Relaxed surfaces of Ni2Sn2Zn (P-3m1)

Miller indices refer to the conventional cell with roughly a = 4.2 Å, c = 5.2 Å. A slab's termination, or an adsorbate's site, needn't be the most stable one. Unless it was free, the lattice is the bulk crystal's, which may come from another functional.

A (0001) slab (4 Ni, 4 Sn and 2 Zn atoms), relaxed in RPBE:
10
Lattice="4.3816 0 0 -2.1908 3.7945 0 0 0 23.0704" pbc="T T F"
Sn 0 2.53 7.045
Ni 2.191 1.265 8.068
Zn 0 0 8.74
Ni 0 2.53 9.709
Sn 2.191 1.265 10.614
Sn 0 2.53 12.456
Ni 2.191 1.265 13.362
Zn 0 0 14.331
Ni 0 2.53 15.002
Sn 2.191 1.265 16.025

A (0001) slab with CO added as an adsorbate (1 C, 12 Ni, 1 O, 12 Sn and 6 Zn atoms), relaxed in RPBE with the first 18 atoms held:
32
Lattice="0 7.5891 0 -6.5723 3.7945 0 0 0 23.0704" pbc="T T F"
Sn -4.382 2.53 5.795
Sn 0 2.53 5.795
Sn -2.191 6.324 5.795
Ni -2.191 1.265 6.818
Ni -4.382 5.059 6.818
Ni 0 5.059 6.818
Zn 0 0 7.49
Zn -2.191 3.795 7.49
Zn -4.382 7.589 7.49
Ni -4.382 2.53 8.459
Ni 0 2.53 8.459
Ni -2.191 6.324 8.459
Sn -2.191 1.265 9.364
Sn -4.382 5.059 9.364
Sn 0 5.059 9.364
Sn -4.382 2.53 11.206
Sn 0 2.53 11.206
Sn -2.191 6.324 11.206
Ni -2.16 1.281 12.188
Ni -4.413 5.078 12.191
Ni -6.571 8.819 12.189
Zn 0 0.054 13.035
Zn -2.143 3.767 13.032
Zn -4.429 7.562 13.036
Ni -4.38 2.53 13.699
Ni -2.19 6.322 13.699
Ni -0.001 2.529 13.958
Sn -4.134 4.916 14.863
Sn -2.436 8.712 14.86
Sn -6.572 9.138 14.861
C 0 2.53 15.734
O -6.572 6.325 16.905
